Relaxed structures from a DFT study of Ru(C2H5)Cp adsorbed on Ru(10-11)

They can include metastable forms and reference structures, such as a clean host or a free molecule. Learned potentials proposed many of the starting structures, and made any amorphous part.

A slab (C7H10Ru57), relaxed in rev-vdW-DF2 with the first 28 atoms held:
74
Lattice="9.7555 0 0 -4.8777 9.4871 0 0 0 25" pbc="T T F"
Ru 3.493 0 6
Ru 8.371 1.355 6
Ru 3.493 2.711 6
Ru -1.385 4.066 6
Ru 3.493 5.421 6
Ru -1.385 6.777 6
Ru 3.493 8.132 6
Ru 0.866 0 6.343
Ru 5.743 1.355 6.343
Ru 0.866 2.711 6.343
Ru 5.744 4.066 6.343
Ru 0.866 5.421 6.343
Ru 5.744 6.777 6.343
Ru 0.866 8.132 6.343
Ru 7.241 0 8.058
Ru 2.363 1.355 8.058
Ru 7.241 2.711 8.058
Ru 2.363 4.066 8.058
Ru -2.515 5.421 8.058
Ru 2.363 6.777 8.058
Ru -2.515 8.132 8.058
Ru 4.614 0 8.401
Ru -0.264 1.355 8.401
Ru 4.614 2.711 8.401
Ru -0.264 4.066 8.401
Ru 4.614 5.421 8.401
Ru -0.264 6.777 8.401
Ru 4.614 8.132 8.401
Ru 1.22 0.011 10.141
Ru 6.113 1.359 10.132
Ru 1.219 2.718 10.146
Ru 6.103 6.784 10.128
Ru 6.094 4.068 10.164
Ru 1.232 5.422 10.152
Ru 1.214 8.14 10.155
Ru 3.484 1.378 10.507
Ru 8.351 2.715 10.474
Ru 3.464 4.053 10.516
Ru -1.4 5.429 10.477
Ru 3.472 6.769 10.493
Ru -1.408 8.144 10.485
Ru 3.471 9.479 10.479
Ru 5.009 0.007 12.148
Ru 0.107 1.338 12.127
Ru 0.131 4.091 12.131
Ru 0.133 6.785 12.143
Ru 5.008 8.14 12.131
Ru 5.017 2.74 12.221
Ru 4.992 5.416 12.163
Ru 7.215 1.363 12.421
Ru 7.261 4.076 12.428
Ru -2.535 6.78 12.407
Ru 2.339 8.148 12.427
Ru -2.539 9.457 12.415
Ru 2.38 2.682 12.544
Ru 2.353 5.488 12.499
H 1.246 2.398 13.89
Ru 3.795 4.022 14.242
C 2.089 2.788 14.723
H 5.53 6.484 14.686
H 3.149 0.922 15.148
H 6.684 4.051 15.069
H 1.371 3.471 15.207
C 5.083 5.634 15.201
C 5.694 4.353 15.412
H 1.431 0.916 15.619
C 2.341 1.541 15.568
C 3.812 5.635 15.855
H 3.106 6.461 15.875
C 4.806 3.56 16.195
H 4.98 2.54 16.525
C 3.645 4.361 16.464
H 2.614 1.801 16.603
H 2.778 4.05 17.04

A slab (C7H10Ru57), relaxed in rev-vdW-DF2 with the first 28 atoms held:
74
Lattice="9.7555 0 0 -4.8777 9.4871 0 0 0 25" pbc="T T F"
Ru 3.493 0 6
Ru 8.371 1.355 6
Ru 3.493 2.711 6
Ru -1.385 4.066 6
Ru 3.493 5.421 6
Ru -1.385 6.777 6
Ru 3.493 8.132 6
Ru 0.866 0 6.343
Ru 5.743 1.355 6.343
Ru 0.866 2.711 6.343
Ru 5.744 4.066 6.343
Ru 0.866 5.421 6.343
Ru 5.744 6.777 6.343
Ru 0.866 8.132 6.343
Ru 7.241 0 8.058
Ru 2.363 1.355 8.058
Ru 7.241 2.711 8.058
Ru 2.363 4.066 8.058
Ru -2.515 5.421 8.058
Ru 2.363 6.777 8.058
Ru -2.515 8.132 8.058
Ru 4.614 0 8.401
Ru -0.264 1.355 8.401
Ru 4.614 2.711 8.401
Ru -0.264 4.066 8.401
Ru 4.614 5.421 8.401
Ru -0.264 6.777 8.401
Ru 4.614 8.132 8.401
Ru 6.115 1.371 10.107
Ru 1.204 2.702 10.145
Ru 6.085 4.085 10.144
Ru 1.238 5.415 10.113
Ru 1.228 8.136 10.137
Ru 1.233 0.003 10.194
Ru 6.116 6.785 10.195
Ru 3.472 1.379 10.454
Ru 8.342 2.71 10.484
Ru 3.466 4.08 10.483
Ru -1.406 5.41 10.457
Ru 3.475 6.8 10.513
Ru -1.416 8.136 10.488
Ru 3.475 9.469 10.516
Ru 4.982 0.161 12.125
Ru 4.992 2.719 12.122
Ru 0.116 4.064 12.123
Ru 5.003 5.414 12.149
Ru 0.109 6.627 12.135
Ru 0.122 1.371 12.15
Ru 4.978 8.137 12.24
Ru 7.217 1.416 12.415
Ru 2.324 2.726 12.41
Ru 7.205 4.059 12.412
Ru 2.343 5.37 12.415
Ru 2.243 8.141 12.505
Ru 2.434 0.069 12.586
Ru -2.446 6.718 12.586
Ru -0.322 8.143 13.89
C 5.135 7.406 14.381
C 5.145 8.847 14.384
C -3.245 6.926 14.579
H 2.419 8.073 14.568
C -3.227 9.306 14.582
H 4.271 6.802 14.662
H 4.29 9.462 14.667
C -2.391 8.108 14.763
H 1.86 0.741 15.131
H -3.048 5.993 15.115
C 1.416 8.211 15.08
H 6.528 0.884 15.281
H -1.638 8.095 15.595
H 1.334 7.299 15.702
C 1.481 9.486 15.916
H 5.421 0.176 16.468
H 2.294 9.438 16.664

A slab (C7H10Ru57), relaxed in rev-vdW-DF2 with the first 28 atoms held:
74
Lattice="9.7555 0 0 -4.8777 9.4871 0 0 0 25" pbc="T T F"
Ru 3.493 0 6
Ru 8.371 1.355 6
Ru 3.493 2.711 6
Ru -1.385 4.066 6
Ru 3.493 5.421 6
Ru -1.385 6.777 6
Ru 3.493 8.132 6
Ru 0.866 0 6.343
Ru 5.743 1.355 6.343
Ru 0.866 2.711 6.343
Ru 5.744 4.066 6.343
Ru 0.866 5.421 6.343
Ru 5.744 6.777 6.343
Ru 0.866 8.132 6.343
Ru 7.241 0 8.058
Ru 2.363 1.355 8.058
Ru 7.241 2.711 8.058
Ru 2.363 4.066 8.058
Ru -2.515 5.421 8.058
Ru 2.363 6.777 8.058
Ru -2.515 8.132 8.058
Ru 4.614 0 8.401
Ru -0.264 1.355 8.401
Ru 4.614 2.711 8.401
Ru -0.264 4.066 8.401
Ru 4.614 5.421 8.401
Ru -0.264 6.777 8.401
Ru 4.614 8.132 8.401
Ru 1.239 2.725 10.138
Ru 6.096 4.064 10.148
Ru 1.213 5.434 10.134
Ru 6.106 6.782 10.123
Ru 1.221 0.005 10.157
Ru 6.119 1.35 10.152
Ru 1.227 8.143 10.15
Ru 3.468 1.356 10.483
Ru 8.368 2.692 10.491
Ru 3.479 4.085 10.474
Ru -1.414 5.419 10.473
Ru 3.474 6.785 10.498
Ru -1.415 8.135 10.478
Ru 3.492 9.475 10.534
Ru 5.031 0.005 12.119
Ru 5.03 2.707 12.131
Ru 0.106 4.088 12.116
Ru 5.011 5.427 12.139
Ru 0.084 6.757 12.126
Ru 0.155 1.453 12.218
Ru 4.982 8.134 12.245
Ru 2.392 2.769 12.449
Ru 7.208 4.078 12.422
Ru 2.322 5.399 12.401
Ru -2.552 6.775 12.413
Ru 7.259 1.399 12.499
Ru 2.305 8.035 12.546
Ru -2.467 9.486 12.505
Ru 3.877 9.382 13.977
C 1.848 1.506 14.238
H 1.726 7.505 14.315
H 2.428 2.467 14.445
C 2.458 0.27 14.748
C 0.427 1.496 14.728
H 3.534 0.106 14.839
H -0.072 2.447 14.922
C 2.439 8.172 14.946
H 5.877 0.296 15.266
H 3.005 7.407 15.508
C 0.303 0.35 15.642
C -3.366 9.09 15.559
C 1.537 9.016 15.846
H -3.161 8.176 16.117
H 0.785 8.393 16.364
H 9.395 0.307 16.511
H 6.995 0.051 16.624

A slab (C7H10Ru57), relaxed in rev-vdW-DF2 with the first 28 atoms held:
74
Lattice="9.7555 0 0 -4.8777 9.4871 0 0 0 25" pbc="T T F"
Ru 3.493 0 6
Ru 8.371 1.355 6
Ru 3.493 2.711 6
Ru -1.385 4.066 6
Ru 3.493 5.421 6
Ru -1.385 6.777 6
Ru 3.493 8.132 6
Ru 0.866 0 6.343
Ru 5.743 1.355 6.343
Ru 0.866 2.711 6.343
Ru 5.744 4.066 6.343
Ru 0.866 5.421 6.343
Ru 5.744 6.777 6.343
Ru 0.866 8.132 6.343
Ru 7.241 0 8.058
Ru 2.363 1.355 8.058
Ru 7.241 2.711 8.058
Ru 2.363 4.066 8.058
Ru -2.515 5.421 8.058
Ru 2.363 6.777 8.058
Ru -2.515 8.132 8.058
Ru 4.614 0 8.401
Ru -0.264 1.355 8.401
Ru 4.614 2.711 8.401
Ru -0.264 4.066 8.401
Ru 4.614 5.421 8.401
Ru -0.264 6.777 8.401
Ru 4.614 8.132 8.401
Ru 6.098 1.362 10.148
Ru 1.233 2.72 10.13
Ru 6.096 4.069 10.142
Ru 6.105 6.783 10.128
Ru 1.218 0.011 10.164
Ru 1.216 5.431 10.155
Ru 1.233 8.145 10.154
Ru 8.344 0.023 10.516
Ru 3.475 1.364 10.474
Ru 8.361 2.697 10.509
Ru 3.472 4.088 10.476
Ru -1.407 5.42 10.486
Ru 3.474 6.795 10.491
Ru -1.4 8.136 10.477
Ru 4.98 2.74 12.129
Ru 0.132 4.069 12.145
Ru 5.007 5.427 12.132
Ru 0.136 6.778 12.143
Ru 0.134 9.472 12.132
Ru 0.141 1.335 12.225
Ru 4.993 8.151 12.163
Ru 2.387 0.005 12.43
Ru 2.332 2.718 12.419
Ru 7.212 4.108 12.412
Ru 2.341 5.416 12.43
Ru -2.535 6.785 12.404
Ru 7.254 1.395 12.54
Ru 2.354 8.077 12.502
H 6.173 1.769 13.905
Ru 8.663 0.048 14.242
C 7.011 1.354 14.727
H 5.416 7.006 14.685
H -1.604 3.183 15.106
H -3.077 9.384 15.051
H 6.277 0.706 15.236
C 5.011 7.876 15.201
C -4.077 9.13 15.401
C 7.327 2.603 15.549
H 6.444 3.264 15.606
H 3.004 7.14 15.894
C 3.745 7.934 15.864
C -0.047 0.478 16.186
H 0.174 1.492 16.506
C 3.638 9.218 16.467
H 7.607 2.347 16.583
H 7.668 0.084 17.047

A slab (C7H10Ru57), relaxed in rev-vdW-DF2 with the first 28 atoms held:
74
Lattice="9.7555 0 0 -4.8777 9.4871 0 0 0 25" pbc="T T F"
Ru 3.493 0 6
Ru 8.371 1.355 6
Ru 3.493 2.711 6
Ru -1.385 4.066 6
Ru 3.493 5.421 6
Ru -1.385 6.777 6
Ru 3.493 8.132 6
Ru 0.866 0 6.343
Ru 5.743 1.355 6.343
Ru 0.866 2.711 6.343
Ru 5.744 4.066 6.343
Ru 0.866 5.421 6.343
Ru 5.744 6.777 6.343
Ru 0.866 8.132 6.343
Ru 7.241 0 8.058
Ru 2.363 1.355 8.058
Ru 7.241 2.711 8.058
Ru 2.363 4.066 8.058
Ru -2.515 5.421 8.058
Ru 2.363 6.777 8.058
Ru -2.515 8.132 8.058
Ru 4.614 0 8.401
Ru -0.264 1.355 8.401
Ru 4.614 2.711 8.401
Ru -0.264 4.066 8.401
Ru 4.614 5.421 8.401
Ru -0.264 6.777 8.401
Ru 4.614 8.132 8.401
Ru 6.106 1.363 10.144
Ru 6.111 4.074 10.138
Ru 1.235 5.43 10.149
Ru 1.213 0.007 10.153
Ru 1.234 2.715 10.153
Ru 6.104 6.776 10.158
Ru 1.216 8.141 10.152
Ru 8.353 0.011 10.503
Ru 3.475 1.353 10.473
Ru 8.352 2.717 10.492
Ru 3.51 4.076 10.485
Ru -1.4 5.426 10.482
Ru 3.477 6.79 10.477
Ru -1.407 8.133 10.499
Ru 5.005 0.009 12.146
Ru 5.016 2.727 12.149
Ru 0.165 4.072 12.132
Ru 0.141 6.784 12.147
Ru 0.136 1.355 12.158
Ru 5.015 5.416 12.181
Ru 5.004 8.135 12.152
Ru 2.339 0.01 12.423
Ru 7.225 1.328 12.44
Ru 2.349 2.709 12.418
Ru 2.346 5.436 12.415
Ru -2.52 6.822 12.436
Ru 2.337 8.137 12.425
Ru 7.277 4.069 12.558
H -1.282 4.127 13.893
Ru 5.522 3.94 14.37
H 2.795 2.617 14.798
C -2.167 4.255 14.763
H -2.177 6.452 14.858
H 2.922 5.334 14.973
C 3.574 3.204 15.297
H 7.932 3.4 15.369
C 3.633 4.624 15.399
C -1.788 5.579 15.421
H -0.692 5.697 15.485
C 4.679 2.654 16.025
H 4.912 1.597 16.123
C 4.763 4.967 16.212
H -2.197 5.649 16.442
H 5.067 5.975 16.481
C 5.391 3.745 16.607
H 6.282 3.657 17.224
